Relaxed structures from a DFT study of these cases:
- a single Ag adatom on bare TiN(100)
- a 2-atom Ag cluster on bare TiN(100)
- a 3-atom Ag cluster on bare TiN(100)
- a 4-atom Ag cluster on bare TiN(100)
- a 5-atom Ag cluster on bare TiN(100)
- a 6-atom Ag cluster on bare TiN(100)

They can include metastable forms and reference structures, such as a clean host or a free molecule. Learned potentials proposed many of the starting structures, and made any amorphous part.

A slab (Ag2N52Ti52), relaxed in r2SCAN+rVV10 with the first 52 atoms held:
106
Lattice="10.77 0 0 0 10.77 0 0 0 24.9" pbc="T T F"
N 0 0 2
Ti 2.071 0.414 2
N 4.142 0.828 2
Ti 6.214 1.243 2
N 8.285 1.657 2
Ti 10.356 2.071 2
N 1.657 2.485 2
Ti 3.728 2.9 2
N 5.799 3.314 2
Ti 7.87 3.728 2
N 9.942 4.142 2
Ti 1.243 4.556 2
N 3.314 4.971 2
Ti 5.385 5.385 2
N 7.456 5.799 2
Ti 9.527 6.214 2
N 0.828 6.628 2
Ti 2.9 7.042 2
N 4.971 7.456 2
Ti 7.042 7.87 2
N 9.113 8.285 2
Ti 0.414 8.699 2
N 2.485 9.113 2
Ti 4.556 9.527 2
N 6.628 9.942 2
Ti 8.699 10.356 2
Ti 0 0 4.112
N 2.071 0.414 4.112
Ti 4.142 0.828 4.112
N 6.214 1.243 4.112
Ti 8.285 1.657 4.112
N 10.356 2.071 4.112
Ti 1.657 2.485 4.112
N 3.728 2.9 4.112
Ti 5.799 3.314 4.112
N 7.87 3.728 4.112
Ti 9.942 4.142 4.112
N 1.243 4.556 4.112
Ti 3.314 4.971 4.112
N 5.385 5.385 4.112
Ti 7.456 5.799 4.112
N 9.527 6.214 4.112
Ti 0.828 6.628 4.112
N 2.9 7.042 4.112
Ti 4.971 7.456 4.112
N 7.042 7.87 4.112
Ti 9.113 8.285 4.112
N 0.414 8.699 4.112
Ti 2.485 9.113 4.112
N 4.556 9.527 4.112
Ti 6.628 9.942 4.112
N 8.699 10.356 4.112
N 0 0.001 6.24
Ti 2.071 0.416 6.226
N 4.142 0.829 6.24
Ti 6.213 1.243 6.227
N 8.285 1.657 6.24
Ti 10.357 2.072 6.226
N 1.657 2.486 6.239
Ti 3.727 2.899 6.225
N 5.799 3.314 6.24
Ti 7.871 3.729 6.227
N 9.942 4.142 6.24
Ti 1.243 4.555 6.225
N 3.314 4.97 6.24
Ti 5.386 5.387 6.228
N 7.456 5.799 6.246
Ti 9.525 6.214 6.228
N 0.829 6.627 6.24
Ti 2.9 7.042 6.227
N 4.97 7.456 6.246
Ti 7.042 7.87 6.231
N 9.113 8.285 6.246
Ti 0.414 8.699 6.227
N 2.485 9.114 6.24
Ti 4.558 9.527 6.228
N 6.628 9.942 6.246
Ti 8.698 10.354 6.228
Ti -0.001 0.005 8.238
Ti 4.138 0.828 8.238
Ti 8.288 1.663 8.238
Ti 1.657 2.486 8.237
Ti 5.796 3.308 8.238
Ti 9.946 4.143 8.238
Ti 3.314 4.966 8.238
Ti 7.461 5.764 8.249
Ti 0.834 6.624 8.238
Ti 4.935 7.452 8.249
Ti 9.148 8.289 8.249
Ti 2.479 9.117 8.238
Ti 6.623 9.977 8.249
N 2.071 0.416 8.39
N 6.212 1.243 8.395
N 10.358 2.071 8.39
N 3.726 2.9 8.389
N 7.872 3.728 8.395
N 1.243 4.555 8.39
N 5.381 5.379 8.38
N 9.534 6.21 8.381
N 2.899 7.041 8.395
N 7.043 7.871 8.367
N 0.415 8.7 8.395
N 4.55 9.532 8.38
N 8.703 10.362 8.381
Ag 7.024 7.861 10.544
Ag 6.977 7.836 13.074

A slab (Ag2N52Ti52), relaxed in r2SCAN+rVV10 with the first 52 atoms held:
106
Lattice="10.77 0 0 0 10.77 0 0 0 24.9" pbc="T T F"
N 0 0 2
Ti 2.071 0.414 2
N 4.142 0.828 2
Ti 6.214 1.243 2
N 8.285 1.657 2
Ti 10.356 2.071 2
N 1.657 2.485 2
Ti 3.728 2.9 2
N 5.799 3.314 2
Ti 7.87 3.728 2
N 9.942 4.142 2
Ti 1.243 4.556 2
N 3.314 4.971 2
Ti 5.385 5.385 2
N 7.456 5.799 2
Ti 9.527 6.214 2
N 0.828 6.628 2
Ti 2.9 7.042 2
N 4.971 7.456 2
Ti 7.042 7.87 2
N 9.113 8.285 2
Ti 0.414 8.699 2
N 2.485 9.113 2
Ti 4.556 9.527 2
N 6.628 9.942 2
Ti 8.699 10.356 2
Ti 0 0 4.112
N 2.071 0.414 4.112
Ti 4.142 0.828 4.112
N 6.214 1.243 4.112
Ti 8.285 1.657 4.112
N 10.356 2.071 4.112
Ti 1.657 2.485 4.112
N 3.728 2.9 4.112
Ti 5.799 3.314 4.112
N 7.87 3.728 4.112
Ti 9.942 4.142 4.112
N 1.243 4.556 4.112
Ti 3.314 4.971 4.112
N 5.385 5.385 4.112
Ti 7.456 5.799 4.112
N 9.527 6.214 4.112
Ti 0.828 6.628 4.112
N 2.9 7.042 4.112
Ti 4.971 7.456 4.112
N 7.042 7.87 4.112
Ti 9.113 8.285 4.112
N 0.414 8.699 4.112
Ti 2.485 9.113 4.112
N 4.556 9.527 4.112
Ti 6.628 9.942 4.112
N 8.699 10.356 4.112
N 0 -0.001 6.239
Ti 2.071 0.414 6.224
N 4.142 0.829 6.245
Ti 6.216 1.243 6.229
N 8.285 1.657 6.246
Ti 10.354 2.072 6.225
N 1.657 2.486 6.239
Ti 3.729 2.9 6.226
N 5.8 3.314 6.245
Ti 7.87 3.724 6.226
N 9.942 4.143 6.239
Ti 1.242 4.558 6.224
N 3.314 4.971 6.239
Ti 5.385 5.385 6.225
N 7.457 5.799 6.239
Ti 9.529 6.213 6.223
N 0.828 6.627 6.238
Ti 2.898 7.041 6.224
N 4.97 7.456 6.239
Ti 7.043 7.872 6.224
N 9.114 8.285 6.239
Ti 0.414 8.697 6.223
N 2.485 9.112 6.239
Ti 4.557 9.529 6.226
N 6.628 9.942 6.245
Ti 8.696 10.359 6.226
Ti 4.111 0.825 8.241
Ti 1.65 2.488 8.236
Ti 5.795 3.346 8.245
Ti 9.941 4.148 8.237
Ti 3.31 4.97 8.236
Ti 7.459 5.805 8.236
Ti 0.828 6.628 8.235
Ti 4.967 7.45 8.236
Ti 9.117 8.285 8.236
Ti 2.486 9.109 8.236
Ti 6.632 9.907 8.247
Ti 0.005 10.765 8.236
Ti 8.328 1.664 8.256
N 2.07 0.413 8.394
N 6.196 1.243 8.375
N 10.357 2.072 8.393
N 3.723 2.903 8.385
N 7.875 3.736 8.375
N 1.243 4.559 8.388
N 5.384 5.386 8.394
N 9.53 6.214 8.388
N 2.898 7.042 8.389
N 7.043 7.87 8.393
N 0.415 8.697 8.389
N 4.553 9.523 8.384
N 8.707 10.349 8.372
Ag 6.509 1.246 10.539
Ag 7.351 1.278 12.925

A slab (Ag2N52Ti52), relaxed in RPBE with the first 52 atoms held:
106
Lattice="10.77 0 0 0 10.77 0 0 0 24.9" pbc="T T F"
N 0 0 2
Ti 2.071 0.414 2
N 4.142 0.828 2
Ti 6.214 1.243 2
N 8.285 1.657 2
Ti 10.356 2.071 2
N 1.657 2.485 2
Ti 3.728 2.9 2
N 5.799 3.314 2
Ti 7.87 3.728 2
N 9.942 4.142 2
Ti 1.243 4.556 2
N 3.314 4.971 2
Ti 5.385 5.385 2
N 7.456 5.799 2
Ti 9.527 6.214 2
N 0.828 6.628 2
Ti 2.9 7.042 2
N 4.971 7.456 2
Ti 7.042 7.87 2
N 9.113 8.285 2
Ti 0.414 8.699 2
N 2.485 9.113 2
Ti 4.556 9.527 2
N 6.628 9.942 2
Ti 8.699 10.356 2
Ti 0 0 4.112
N 2.071 0.414 4.112
Ti 4.142 0.828 4.112
N 6.214 1.243 4.112
Ti 8.285 1.657 4.112
N 10.356 2.071 4.112
Ti 1.657 2.485 4.112
N 3.728 2.9 4.112
Ti 5.799 3.314 4.112
N 7.87 3.728 4.112
Ti 9.942 4.142 4.112
N 1.243 4.556 4.112
Ti 3.314 4.971 4.112
N 5.385 5.385 4.112
Ti 7.456 5.799 4.112
N 9.527 6.214 4.112
Ti 0.828 6.628 4.112
N 2.9 7.042 4.112
Ti 4.971 7.456 4.112
N 7.042 7.87 4.112
Ti 9.113 8.285 4.112
N 0.414 8.699 4.112
Ti 2.485 9.113 4.112
N 4.556 9.527 4.112
Ti 6.628 9.942 4.112
N 8.699 10.356 4.112
N 0.003 -0.001 6.283
Ti 2.075 0.407 6.28
N 4.143 0.826 6.281
Ti 6.215 1.242 6.269
N 8.285 1.658 6.277
Ti 10.356 2.071 6.277
N 1.657 2.485 6.278
Ti 3.727 2.9 6.269
N 5.798 3.316 6.28
Ti 7.867 3.735 6.28
N 9.938 4.144 6.283
Ti 1.238 4.559 6.273
N 3.314 4.973 6.277
Ti 5.387 5.397 6.28
N 7.453 5.801 6.303
Ti 9.518 6.215 6.278
N 0.828 6.628 6.282
Ti 2.91 7.049 6.277
N 4.971 7.456 6.307
Ti 7.03 7.865 6.277
N 9.113 8.285 6.279
Ti 0.425 8.698 6.277
N 2.488 9.111 6.308
Ti 4.552 9.515 6.278
N 6.628 9.94 6.278
Ti 8.704 10.355 6.271
Ti 4.144 0.831 8.307
Ti 8.285 1.658 8.303
Ti 1.657 2.484 8.304
Ti 5.798 3.31 8.305
Ti 9.935 4.145 8.312
Ti 3.315 4.972 8.303
Ti 0.824 6.626 8.311
Ti 9.12 8.288 8.305
Ti 6.629 9.94 8.302
Ti 0.006 10.769 8.312
N 5.37 5.361 8.431
Ti 7.448 5.803 8.362
N 2.884 7.013 8.426
Ti 4.968 7.458 8.441
N 7.058 7.895 8.432
Ti 2.486 9.113 8.377
N 4.576 9.552 8.43
N 2.072 0.419 8.484
N 6.215 1.244 8.475
N 10.356 2.072 8.481
N 3.727 2.897 8.475
N 7.868 3.725 8.484
N 1.237 4.555 8.476
N 9.526 6.216 8.482
N 0.412 8.698 8.48
N 8.704 10.358 8.475
Ag 3.652 8.228 11.097
Ag 5.996 6.78 11.177

A slab (Ag2N52Ti52), relaxed in PBEsol with the first 52 atoms held:
106
Lattice="10.77 0 0 0 10.77 0 0 0 24.9" pbc="T T F"
N 0 0 2
Ti 2.071 0.414 2
N 4.142 0.828 2
Ti 6.214 1.243 2
N 8.285 1.657 2
Ti 10.356 2.071 2
N 1.657 2.485 2
Ti 3.728 2.9 2
N 5.799 3.314 2
Ti 7.87 3.728 2
N 9.942 4.142 2
Ti 1.243 4.556 2
N 3.314 4.971 2
Ti 5.385 5.385 2
N 7.456 5.799 2
Ti 9.527 6.214 2
N 0.828 6.628 2
Ti 2.9 7.042 2
N 4.971 7.456 2
Ti 7.042 7.87 2
N 9.113 8.285 2
Ti 0.414 8.699 2
N 2.485 9.113 2
Ti 4.556 9.527 2
N 6.628 9.942 2
Ti 8.699 10.356 2
Ti 0 0 4.112
N 2.071 0.414 4.112
Ti 4.142 0.828 4.112
N 6.214 1.243 4.112
Ti 8.285 1.657 4.112
N 10.356 2.071 4.112
Ti 1.657 2.485 4.112
N 3.728 2.9 4.112
Ti 5.799 3.314 4.112
N 7.87 3.728 4.112
Ti 9.942 4.142 4.112
N 1.243 4.556 4.112
Ti 3.314 4.971 4.112
N 5.385 5.385 4.112
Ti 7.456 5.799 4.112
N 9.527 6.214 4.112
Ti 0.828 6.628 4.112
N 2.9 7.042 4.112
Ti 4.971 7.456 4.112
N 7.042 7.87 4.112
Ti 9.113 8.285 4.112
N 0.414 8.699 4.112
Ti 2.485 9.113 4.112
N 4.556 9.527 4.112
Ti 6.628 9.942 4.112
N 8.699 10.356 4.112
Ti 2.074 0.407 6.211
N 4.144 0.826 6.222
Ti 6.215 1.243 6.203
N 8.285 1.658 6.219
Ti 10.356 2.071 6.21
N 1.657 2.484 6.219
Ti 3.727 2.899 6.202
N 5.798 3.316 6.222
Ti 7.867 3.735 6.212
N 9.938 4.143 6.224
Ti 1.236 4.557 6.204
N 3.314 4.973 6.22
Ti 5.389 5.397 6.21
N 7.453 5.801 6.244
Ti 9.516 6.214 6.209
N 0.828 6.628 6.222
Ti 2.909 7.049 6.209
N 4.971 7.456 6.238
Ti 7.032 7.863 6.209
N 9.114 8.285 6.221
Ti 0.425 8.698 6.208
N 2.488 9.112 6.244
Ti 4.552 9.515 6.21
N 6.628 9.939 6.22
Ti 8.705 10.355 6.204
N 0.003 10.769 6.224
Ti 4.146 0.83 8.202
Ti 8.284 1.659 8.199
Ti 1.657 2.483 8.199
Ti 5.795 3.312 8.202
Ti 9.936 4.144 8.207
Ti 3.314 4.974 8.2
Ti 0.824 6.625 8.203
Ti 9.12 8.288 8.202
Ti 6.628 9.937 8.2
Ti 0.005 10.769 8.207
N 5.364 5.354 8.312
Ti 7.457 5.798 8.258
N 2.877 7.008 8.311
Ti 4.97 7.456 8.305
N 7.064 7.903 8.313
Ti 2.482 9.116 8.259
N 4.577 9.557 8.313
N 2.072 0.418 8.362
N 6.215 1.245 8.353
N 10.356 2.071 8.359
N 3.726 2.897 8.353
N 7.869 3.724 8.362
N 1.237 4.554 8.354
N 9.527 6.215 8.361
N 0.414 8.698 8.36
N 8.704 10.359 8.354
Ag 6.114 6.775 10.769
Ag 3.789 8.11 10.761

A slab (Ag2N52Ti52), relaxed in RPBE with the first 52 atoms held:
106
Lattice="10.77 0 0 0 10.77 0 0 0 24.9" pbc="T T F"
N 0 0 2
Ti 2.071 0.414 2
N 4.142 0.828 2
Ti 6.214 1.243 2
N 8.285 1.657 2
Ti 10.356 2.071 2
N 1.657 2.485 2
Ti 3.728 2.9 2
N 5.799 3.314 2
Ti 7.87 3.728 2
N 9.942 4.142 2
Ti 1.243 4.556 2
N 3.314 4.971 2
Ti 5.385 5.385 2
N 7.456 5.799 2
Ti 9.527 6.214 2
N 0.828 6.628 2
Ti 2.9 7.042 2
N 4.971 7.456 2
Ti 7.042 7.87 2
N 9.113 8.285 2
Ti 0.414 8.699 2
N 2.485 9.113 2
Ti 4.556 9.527 2
N 6.628 9.942 2
Ti 8.699 10.356 2
Ti 0 0 4.112
N 2.071 0.414 4.112
Ti 4.142 0.828 4.112
N 6.214 1.243 4.112
Ti 8.285 1.657 4.112
N 10.356 2.071 4.112
Ti 1.657 2.485 4.112
N 3.728 2.9 4.112
Ti 5.799 3.314 4.112
N 7.87 3.728 4.112
Ti 9.942 4.142 4.112
N 1.243 4.556 4.112
Ti 3.314 4.971 4.112
N 5.385 5.385 4.112
Ti 7.456 5.799 4.112
N 9.527 6.214 4.112
Ti 0.828 6.628 4.112
N 2.9 7.042 4.112
Ti 4.971 7.456 4.112
N 7.042 7.87 4.112
Ti 9.113 8.285 4.112
N 0.414 8.699 4.112
Ti 2.485 9.113 4.112
N 4.556 9.527 4.112
Ti 6.628 9.942 4.112
N 8.699 10.356 4.112
N 0 0 6.279
Ti 2.071 0.416 6.272
N 4.142 0.828 6.278
Ti 6.213 1.241 6.274
N 8.285 1.657 6.278
Ti 10.357 2.072 6.272
N 1.657 2.485 6.277
Ti 3.727 2.899 6.272
N 5.799 3.314 6.278
Ti 7.87 3.73 6.274
N 9.942 4.143 6.278
Ti 1.243 4.555 6.272
N 3.314 4.97 6.278
Ti 5.386 5.387 6.276
N 7.456 5.8 6.287
Ti 9.525 6.215 6.276
N 0.829 6.627 6.278
Ti 2.902 7.042 6.274
N 4.971 7.457 6.287
Ti 7.042 7.87 6.282
N 9.112 8.284 6.287
Ti 0.412 8.699 6.275
N 2.485 9.113 6.278
Ti 4.559 9.526 6.276
N 6.628 9.941 6.287
Ti 8.698 10.354 6.276
Ti 0 0.005 8.305
Ti 4.137 0.828 8.305
Ti 8.288 1.663 8.305
Ti 1.657 2.485 8.304
Ti 5.795 3.307 8.305
Ti 9.947 4.142 8.305
Ti 3.314 4.965 8.305
Ti 7.46 5.77 8.32
Ti 0.835 6.624 8.305
Ti 4.941 7.453 8.32
Ti 9.142 8.288 8.32
Ti 2.479 9.117 8.305
Ti 6.624 9.971 8.319
N 2.071 0.416 8.479
N 6.212 1.243 8.483
N 10.358 2.071 8.479
N 3.726 2.9 8.478
N 7.872 3.727 8.483
N 1.243 4.555 8.478
N 5.38 5.378 8.468
N 9.534 6.209 8.468
N 2.899 7.041 8.483
N 7.042 7.871 8.494
N 0.415 8.7 8.483
N 4.55 9.532 8.468
N 8.703 10.363 8.468
Ag 7.045 7.862 10.782
Ag 7.066 7.84 13.384

A slab (Ag2N52Ti52), relaxed in PBEsol with the first 52 atoms held:
106
Lattice="10.77 0 0 0 10.77 0 0 0 24.9" pbc="T T F"
N 0 0 2
Ti 2.071 0.414 2
N 4.142 0.828 2
Ti 6.214 1.243 2
N 8.285 1.657 2
Ti 10.356 2.071 2
N 1.657 2.485 2
Ti 3.728 2.9 2
N 5.799 3.314 2
Ti 7.87 3.728 2
N 9.942 4.142 2
Ti 1.243 4.556 2
N 3.314 4.971 2
Ti 5.385 5.385 2
N 7.456 5.799 2
Ti 9.527 6.214 2
N 0.828 6.628 2
Ti 2.9 7.042 2
N 4.971 7.456 2
Ti 7.042 7.87 2
N 9.113 8.285 2
Ti 0.414 8.699 2
N 2.485 9.113 2
Ti 4.556 9.527 2
N 6.628 9.942 2
Ti 8.699 10.356 2
Ti 0 0 4.112
N 2.071 0.414 4.112
Ti 4.142 0.828 4.112
N 6.214 1.243 4.112
Ti 8.285 1.657 4.112
N 10.356 2.071 4.112
Ti 1.657 2.485 4.112
N 3.728 2.9 4.112
Ti 5.799 3.314 4.112
N 7.87 3.728 4.112
Ti 9.942 4.142 4.112
N 1.243 4.556 4.112
Ti 3.314 4.971 4.112
N 5.385 5.385 4.112
Ti 7.456 5.799 4.112
N 9.527 6.214 4.112
Ti 0.828 6.628 4.112
N 2.9 7.042 4.112
Ti 4.971 7.456 4.112
N 7.042 7.87 4.112
Ti 9.113 8.285 4.112
N 0.414 8.699 4.112
Ti 2.485 9.113 4.112
N 4.556 9.527 4.112
Ti 6.628 9.942 4.112
N 8.699 10.356 4.112
N 0 0.001 6.22
Ti 2.071 0.416 6.205
N 4.142 0.828 6.22
Ti 6.213 1.242 6.206
N 8.285 1.657 6.22
Ti 10.357 2.072 6.205
N 1.657 2.485 6.219
Ti 3.727 2.899 6.204
N 5.799 3.314 6.22
Ti 7.871 3.729 6.206
N 9.942 4.142 6.22
Ti 1.243 4.555 6.205
N 3.314 4.97 6.22
Ti 5.386 5.387 6.208
N 7.456 5.799 6.228
Ti 9.525 6.214 6.208
N 0.829 6.627 6.22
Ti 2.9 7.042 6.206
N 4.971 7.457 6.228
Ti 7.042 7.87 6.211
N 9.113 8.284 6.228
Ti 0.414 8.699 6.206
N 2.485 9.114 6.22
Ti 4.559 9.526 6.208
N 6.628 9.942 6.228
Ti 8.698 10.354 6.208
Ti 0 0.005 8.2
Ti 4.137 0.828 8.2
Ti 8.289 1.663 8.2
Ti 1.657 2.485 8.2
Ti 5.795 3.308 8.2
Ti 9.947 4.143 8.2
Ti 3.314 4.965 8.2
Ti 7.461 5.762 8.214
Ti 0.835 6.624 8.2
Ti 4.934 7.451 8.215
Ti 9.15 8.289 8.213
Ti 2.479 9.117 8.2
Ti 6.623 9.978 8.214
N 5.38 5.378 8.348
N 9.534 6.209 8.348
N 7.043 7.871 8.335
N 4.549 9.532 8.348
N 8.704 10.363 8.348
N 2.071 0.416 8.356
N 6.212 1.244 8.361
N 10.358 2.071 8.356
N 3.726 2.9 8.356
N 7.872 3.727 8.361
N 1.243 4.554 8.356
N 2.898 7.04 8.361
N 0.416 8.7 8.361
Ag 7.025 7.862 10.475
Ag 6.979 7.839 12.995

A slab (Ag3N52Ti52), relaxed in r2SCAN+rVV10 with the first 52 atoms held:
107
Lattice="10.77 0 0 0 10.77 0 0 0 24.9" pbc="T T F"
N 0 0 2
Ti 2.071 0.414 2
N 4.142 0.828 2
Ti 6.214 1.243 2
N 8.285 1.657 2
Ti 10.356 2.071 2
N 1.657 2.485 2
Ti 3.728 2.9 2
N 5.799 3.314 2
Ti 7.87 3.728 2
N 9.942 4.142 2
Ti 1.243 4.556 2
N 3.314 4.971 2
Ti 5.385 5.385 2
N 7.456 5.799 2
Ti 9.527 6.214 2
N 0.828 6.628 2
Ti 2.9 7.042 2
N 4.971 7.456 2
Ti 7.042 7.87 2
N 9.113 8.285 2
Ti 0.414 8.699 2
N 2.485 9.113 2
Ti 4.556 9.527 2
N 6.628 9.942 2
Ti 8.699 10.356 2
Ti 0 0 4.112
N 2.071 0.414 4.112
Ti 4.142 0.828 4.112
N 6.214 1.243 4.112
Ti 8.285 1.657 4.112
N 10.356 2.071 4.112
Ti 1.657 2.485 4.112
N 3.728 2.9 4.112
Ti 5.799 3.314 4.112
N 7.87 3.728 4.112
Ti 9.942 4.142 4.112
N 1.243 4.556 4.112
Ti 3.314 4.971 4.112
N 5.385 5.385 4.112
Ti 7.456 5.799 4.112
N 9.527 6.214 4.112
Ti 0.828 6.628 4.112
N 2.9 7.042 4.112
Ti 4.971 7.456 4.112
N 7.042 7.87 4.112
Ti 9.113 8.285 4.112
N 0.414 8.699 4.112
Ti 2.485 9.113 4.112
N 4.556 9.527 4.112
Ti 6.628 9.942 4.112
N 8.699 10.356 4.112
N 0.001 0.001 6.247
Ti 2.071 0.414 6.234
N 4.141 0.827 6.246
Ti 6.208 1.241 6.225
N 8.287 1.657 6.239
Ti 10.374 2.075 6.233
Ti 3.712 2.893 6.23
N 5.797 3.313 6.24
Ti 7.876 3.729 6.226
N 9.944 4.143 6.246
Ti 1.246 4.545 6.233
N 3.312 4.971 6.246
Ti 5.381 5.384 6.23
N 7.456 5.799 6.24
Ti 9.531 6.214 6.229
N 0.83 6.627 6.246
Ti 2.896 7.054 6.233
N 4.968 7.456 6.246
Ti 7.036 7.869 6.226
N 9.115 8.286 6.24
Ti 0.431 8.706 6.23
Ti 4.538 9.524 6.232
N 6.625 9.941 6.239
Ti 8.704 10.357 6.225
N 1.658 2.484 6.253
N 2.484 9.115 6.253
Ti 8.281 1.658 8.234
Ti 5.799 3.314 8.235
Ti 9.944 4.14 8.249
Ti 3.314 4.969 8.248
Ti 7.456 5.799 8.238
Ti 0.828 6.63 8.248
Ti 4.969 7.458 8.249
Ti 9.113 8.284 8.235
Ti 6.631 9.941 8.234
N 2.071 0.414 8.327
Ti 4.158 0.83 8.252
Ti 1.658 2.494 8.341
Ti 2.485 9.104 8.341
Ti 10.754 10.769 8.252
N 6.216 1.243 8.39
N 10.338 2.069 8.36
N 3.747 2.903 8.356
N 7.871 3.729 8.389
N 1.238 4.573 8.376
N 5.389 5.383 8.392
N 9.524 6.216 8.392
N 2.904 7.026 8.376
N 7.042 7.87 8.39
N 0.395 8.696 8.356
N 4.574 9.529 8.36
N 8.696 10.355 8.39
Ag 2.074 0.415 10.73
Ag 1.613 2.991 11.069
Ag 2.532 8.609 11.069

A slab (Ag3N52Ti52), relaxed in r2SCAN+rVV10 with the first 52 atoms held:
107
Lattice="10.77 0 0 0 10.77 0 0 0 24.9" pbc="T T F"
N 0 0 2
Ti 2.071 0.414 2
N 4.142 0.828 2
Ti 6.214 1.243 2
N 8.285 1.657 2
Ti 10.356 2.071 2
N 1.657 2.485 2
Ti 3.728 2.9 2
N 5.799 3.314 2
Ti 7.87 3.728 2
N 9.942 4.142 2
Ti 1.243 4.556 2
N 3.314 4.971 2
Ti 5.385 5.385 2
N 7.456 5.799 2
Ti 9.527 6.214 2
N 0.828 6.628 2
Ti 2.9 7.042 2
N 4.971 7.456 2
Ti 7.042 7.87 2
N 9.113 8.285 2
Ti 0.414 8.699 2
N 2.485 9.113 2
Ti 4.556 9.527 2
N 6.628 9.942 2
Ti 8.699 10.356 2
Ti 0 0 4.112
N 2.071 0.414 4.112
Ti 4.142 0.828 4.112
N 6.214 1.243 4.112
Ti 8.285 1.657 4.112
N 10.356 2.071 4.112
Ti 1.657 2.485 4.112
N 3.728 2.9 4.112
Ti 5.799 3.314 4.112
N 7.87 3.728 4.112
Ti 9.942 4.142 4.112
N 1.243 4.556 4.112
Ti 3.314 4.971 4.112
N 5.385 5.385 4.112
Ti 7.456 5.799 4.112
N 9.527 6.214 4.112
Ti 0.828 6.628 4.112
N 2.9 7.042 4.112
Ti 4.971 7.456 4.112
N 7.042 7.87 4.112
Ti 9.113 8.285 4.112
N 0.414 8.699 4.112
Ti 2.485 9.113 4.112
N 4.556 9.527 4.112
Ti 6.628 9.942 4.112
N 8.699 10.356 4.112
Ti 2.056 0.412 6.232
N 4.141 0.827 6.241
Ti 6.219 1.244 6.225
N 8.287 1.655 6.244
Ti 10.359 2.053 6.229
Ti 3.727 2.898 6.232
N 5.8 3.315 6.241
Ti 7.871 3.735 6.227
N 9.941 4.142 6.241
Ti 1.242 4.55 6.227
N 3.313 4.97 6.242
Ti 5.386 5.387 6.232
Ti 9.524 6.232 6.229
N 0.826 6.63 6.243
Ti 2.893 7.042 6.227
N 4.972 7.458 6.241
Ti 7.057 7.873 6.232
Ti 0.395 8.712 6.242
N 2.481 9.113 6.244
Ti 4.556 9.527 6.222
N 6.631 9.942 6.243
Ti 8.718 10.342 6.242
N 1.656 2.483 6.253
N 7.457 5.801 6.253
N 9.114 8.287 6.258
N -0.001 10.768 6.257
Ti 4.144 0.827 8.236
Ti 8.286 1.658 8.242
Ti 5.8 3.315 8.24
Ti 9.942 4.142 8.236
Ti 3.314 4.97 8.24
Ti 0.827 6.625 8.243
Ti 4.97 7.459 8.236
Ti 2.483 9.113 8.243
Ti 6.628 9.943 8.24
Ti 0.007 0.01 8.348
N 2.097 0.408 8.348
N 10.341 2.09 8.345
Ti 1.659 2.486 8.266
Ti 7.454 5.798 8.266
N 9.543 6.193 8.343
Ti 9.104 8.274 8.349
N 6.212 1.247 8.386
N 3.731 2.899 8.394
N 7.87 3.729 8.392
N 1.243 4.555 8.392
N 5.383 5.386 8.394
N 2.902 7.038 8.387
N 7.017 7.877 8.35
N 0.437 8.684 8.358
N 4.557 9.528 8.387
N 8.676 10.37 8.362
Ag 0.62 0.961 10.929
Ag 8.585 7.246 10.929
Ag 9.978 9.495 10.893

A slab (Ag3N52Ti52), relaxed in r2SCAN+rVV10 with the first 52 atoms held:
107
Lattice="10.77 0 0 0 10.77 0 0 0 24.9" pbc="T T F"
N 0 0 2
Ti 2.071 0.414 2
N 4.142 0.828 2
Ti 6.214 1.243 2
N 8.285 1.657 2
Ti 10.356 2.071 2
N 1.657 2.485 2
Ti 3.728 2.9 2
N 5.799 3.314 2
Ti 7.87 3.728 2
N 9.942 4.142 2
Ti 1.243 4.556 2
N 3.314 4.971 2
Ti 5.385 5.385 2
N 7.456 5.799 2
Ti 9.527 6.214 2
N 0.828 6.628 2
Ti 2.9 7.042 2
N 4.971 7.456 2
Ti 7.042 7.87 2
N 9.113 8.285 2
Ti 0.414 8.699 2
N 2.485 9.113 2
Ti 4.556 9.527 2
N 6.628 9.942 2
Ti 8.699 10.356 2
Ti 0 0 4.112
N 2.071 0.414 4.112
Ti 4.142 0.828 4.112
N 6.214 1.243 4.112
Ti 8.285 1.657 4.112
N 10.356 2.071 4.112
Ti 1.657 2.485 4.112
N 3.728 2.9 4.112
Ti 5.799 3.314 4.112
N 7.87 3.728 4.112
Ti 9.942 4.142 4.112
N 1.243 4.556 4.112
Ti 3.314 4.971 4.112
N 5.385 5.385 4.112
Ti 7.456 5.799 4.112
N 9.527 6.214 4.112
Ti 0.828 6.628 4.112
N 2.9 7.042 4.112
Ti 4.971 7.456 4.112
N 7.042 7.87 4.112
Ti 9.113 8.285 4.112
N 0.414 8.699 4.112
Ti 2.485 9.113 4.112
N 4.556 9.527 4.112
Ti 6.628 9.942 4.112
N 8.699 10.356 4.112
Ti 2.07 0.415 6.226
N 4.143 0.828 6.238
Ti 6.216 1.244 6.227
Ti 10.359 2.07 6.227
N 1.657 2.486 6.241
Ti 3.726 2.899 6.227
N 5.798 3.314 6.243
Ti 7.87 3.729 6.224
N 9.943 4.142 6.242
Ti 1.245 4.556 6.227
N 3.314 4.97 6.24
Ti 5.383 5.386 6.227
Ti 9.524 6.212 6.227
N 0.828 6.628 6.238
Ti 2.901 7.041 6.226
Ti 7.039 7.863 6.224
N 9.112 8.285 6.24
Ti 0.412 8.704 6.226
N 2.486 9.113 6.243
Ti 4.558 9.523 6.225
N 6.629 9.941 6.239
Ti 8.703 10.362 6.224
N 0.001 0.002 6.259
N 8.286 1.659 6.256
N 7.454 5.797 6.257
N 4.97 7.454 6.258
Ti 4.135 0.829 8.236
Ti 1.656 2.49 8.241
Ti 5.793 3.308 8.243
Ti 9.948 4.149 8.243
Ti 3.315 4.966 8.24
Ti 0.837 6.627 8.236
Ti 9.145 8.26 8.239
Ti 2.485 9.113 8.244
Ti 6.6 9.964 8.238
Ti 0.027 0.009 8.274
Ti 8.287 1.688 8.268
Ti 7.453 5.767 8.271
Ti 4.944 7.448 8.272
N 7.044 7.876 8.347
N 8.693 10.354 8.347
N 2.072 0.417 8.394
N 6.209 1.243 8.387
N 10.363 2.08 8.376
N 3.728 2.9 8.39
N 7.87 3.728 8.399
N 1.243 4.556 8.389
N 5.378 5.376 8.376
N 9.532 6.213 8.385
N 2.9 7.039 8.395
N 0.418 8.696 8.385
N 4.554 9.53 8.386
Ag 7.076 7.907 10.598
Ag 8.717 10.268 10.592
Ag 7.975 9.038 12.776
